Relaxed structures: Pnma YScO3(100) on P21/c LaTaO4(100)

1 cell of YScO3(100) on 1 of LaTaO4(100), with [001] along [010]; the film is strained by +2.7% and −1.1% in the plane and −0.4% along its normal. The learned potential PET-MAD placed the film on the substrate, for up to three pairs of terminations. DFT then relaxed up to 6 Å on each side of the interface, with the rest of the substrate held and the rest of the film rigid, and the same atoms of each slab alone.

The interface (12 La, 90 O, 14 Sc, 12 Ta and 14 Y atoms), relaxed in r2SCAN+rVV10:
142
Lattice="5.5612 0 0 0 7.7989 0 0 0 56" pbc="T T F"
O 0.044 1.826 7.566
O 2.738 5.723 7.566
O 2.841 1.549 7.882
O 5.502 5.449 7.881
La 4.105 3.585 8.178
La 4.237 7.484 8.185
Ta 1.314 1.712 8.993
Ta 1.468 5.61 8.994
O 1.811 3.674 9.087
O 0.972 7.573 9.084
O 5.115 2.254 10.014
O 3.227 6.155 10.016
O 2.341 1.475 10.725
O 0.441 5.376 10.726
O 4.637 0.027 11.616
Ta 4.073 1.917 11.634
O 3.706 3.927 11.617
Ta 4.27 5.817 11.636
La 1.271 0.104 12.945
O 5.506 2.197 12.896
La 1.509 4.004 12.945
O 2.836 6.096 12.896
O 2.873 1.884 13.238
O 5.469 5.783 13.238
O 0.092 0.253 14.989
O 2.689 4.153 14.989
La 4.052 2.033 15.281
O 0.056 3.839 15.33
La 4.29 5.932 15.281
O 2.725 7.739 15.33
Ta 1.301 0.177 16.593
O 1.86 2.111 16.599
Ta 1.479 4.077 16.593
O 0.921 6.011 16.599
O 5.09 0.714 17.443
O 3.252 4.613 17.443
O 0.471 3.814 18.25
O 2.31 7.713 18.25
Ta 4.082 0.451 19.099
O 3.702 2.416 19.094
Ta 4.26 4.35 19.099
O 4.64 6.316 19.094
O 5.506 0.688 20.362
La 1.509 2.494 20.411
O 2.836 4.587 20.362
La 1.271 6.394 20.411
O 2.873 0.375 20.704
O 5.469 4.274 20.704
O 2.689 2.643 22.455
O 0.092 6.543 22.455
La 4.052 0.524 22.748
La 4.29 4.423 22.748
O 0.056 2.33 22.797
O 2.725 6.23 22.797
O 1.829 0.598 24.098
Ta 1.488 2.577 24.071
O 0.937 4.497 24.099
Ta 1.289 6.479 24.052
O 5.096 6.875 24.924
O 3.143 2.972 25.085
O 0.421 2.329 25.691
O 2.338 6.229 25.676
O 3.846 0.748 26.615
O 4.505 4.617 26.645
Ta 4.142 6.562 26.68
Ta 4.284 2.65 26.778
La 1.512 0.723 27.427
La 1.385 4.661 27.38
O 0.148 6.695 27.68
O 2.805 2.797 28.044
O 5.529 2.543 28.194
O 2.941 6.512 28.164
O 1.454 4.827 29.673
O 1.581 0.638 29.759
Y 2.318 2.767 30.354
O 4.686 6.692 30.419
Y 2.568 6.576 30.597
Sc 5.328 0.771 30.759
Sc 5.31 4.798 30.784
O 0.263 2.787 31.053
O 3.451 4.314 31.556
O 3.546 1.384 31.671
O 0.619 0.438 32.508
O 0.656 5.187 32.473
O 3.145 6.683 33.029
Y 5.19 2.735 33.197
Sc 2.467 0.801 33.398
Sc 2.463 4.762 33.416
O 1.789 2.784 33.741
Y 5.27 6.686 33.82
O 4.153 4.235 34.53
O 4.136 1.306 34.562
O 1.388 0.316 35.202
O 1.387 5.229 35.201
Y 2.517 2.772 35.947
O 4.503 6.672 35.955
Sc 5.222 0.824 36.285
Sc 5.223 4.721 36.285
O 0.38 2.772 36.615
Y 2.366 6.672 36.623
O 3.497 1.331 37.37
O 3.496 4.214 37.37
O 0.716 0.316 38.047
O 0.713 5.227 38.049
Y 5.147 2.773 38.794
O 3.16 6.672 38.802
Sc 2.442 0.822 39.132
Sc 2.442 4.722 39.131
O 1.723 2.772 39.461
Y 5.298 6.672 39.47
O 4.167 1.331 40.216
O 4.168 4.214 40.216
O 1.388 0.316 40.895
O 1.387 5.229 40.894
Y 2.517 2.772 41.64
O 4.503 6.672 41.648
Sc 5.222 0.824 41.978
Sc 5.223 4.721 41.978
O 0.38 2.772 42.308
Y 2.366 6.672 42.316
O 3.497 1.331 43.063
O 3.496 4.214 43.063
O 0.741 0.307 43.693
O 0.741 5.239 43.693
Y 5.138 2.773 44.453
O 3.132 6.673 44.582
Sc 2.405 0.841 44.824
Sc 2.406 4.704 44.823
O 1.704 2.773 45.19
Y 5.359 6.671 45.178
O 4.179 1.307 45.833
O 4.182 4.24 45.83
O 1.262 0.303 46.52
O 1.263 5.244 46.519
O 4.675 6.673 47.409
Y 2.329 2.773 47.468
Sc 5.021 0.942 47.59
Sc 5.021 4.604 47.59
Y 2.544 6.673 47.746
O 0.252 2.774 48.029
O 3.2 0.969 48.439
O 3.199 4.578 48.436

The strained slab of Pnma YScO3(100) alone (42 O, 14 Sc and 14 Y atoms), relaxed in r2SCAN+rVV10:
70
Lattice="5.5612 0 0 0 7.7989 0 0 0 32" pbc="T T F"
O 1.674 0.672 6.698
O 1.674 4.869 6.7
O 4.621 6.669 7.099
Y 2.329 2.77 7.385
Sc 5.416 0.698 7.541
Sc 5.416 4.841 7.542
O 0.189 2.769 7.705
Y 2.547 6.671 7.674
O 3.618 1.334 8.607
O 3.619 4.202 8.608
O 0.703 0.333 9.298
O 0.699 5.2 9.301
Y 5.083 2.77 9.946
O 3.181 6.668 9.945
Sc 2.476 0.8 10.308
Sc 2.475 4.737 10.307
O 1.748 2.769 10.525
Y 5.306 6.668 10.685
O 4.141 1.337 11.433
O 4.14 4.201 11.433
O 1.386 0.313 12.07
O 1.385 5.226 12.069
Y 2.515 2.769 12.815
O 4.501 6.668 12.824
Sc 5.22 0.82 13.153
Sc 5.221 4.718 13.154
O 0.378 2.769 13.483
Y 2.364 6.669 13.491
O 3.494 1.328 14.238
O 3.494 4.21 14.238
O 0.714 0.312 14.916
O 0.711 5.224 14.917
Y 5.145 2.769 15.662
O 3.158 6.668 15.67
Sc 2.44 0.819 16
Sc 2.439 4.718 15.999
O 1.72 2.769 16.33
Y 5.295 6.668 16.338
O 4.165 1.328 17.085
O 4.166 4.211 17.084
O 1.386 0.313 17.763
O 1.385 5.226 17.762
Y 2.515 2.769 18.508
O 4.501 6.668 18.517
Sc 5.22 0.82 18.846
Sc 5.221 4.718 18.846
O 0.378 2.769 19.176
Y 2.364 6.669 19.184
O 3.494 1.328 19.931
O 3.494 4.21 19.931
O 0.738 0.303 20.562
O 0.739 5.236 20.561
Y 5.136 2.769 21.322
O 3.13 6.67 21.451
Sc 2.403 0.838 21.692
Sc 2.404 4.7 21.692
Y 5.357 6.668 22.046
O 1.702 2.77 22.058
O 4.177 1.304 22.701
O 4.18 4.237 22.699
O 1.26 0.3 23.389
O 1.261 5.24 23.388
Y 2.327 2.769 24.336
O 4.673 6.67 24.278
Sc 5.019 0.939 24.458
Sc 5.019 4.601 24.458
Y 2.542 6.67 24.615
O 0.25 2.77 24.897
O 3.198 0.965 25.308
O 3.196 4.574 25.305
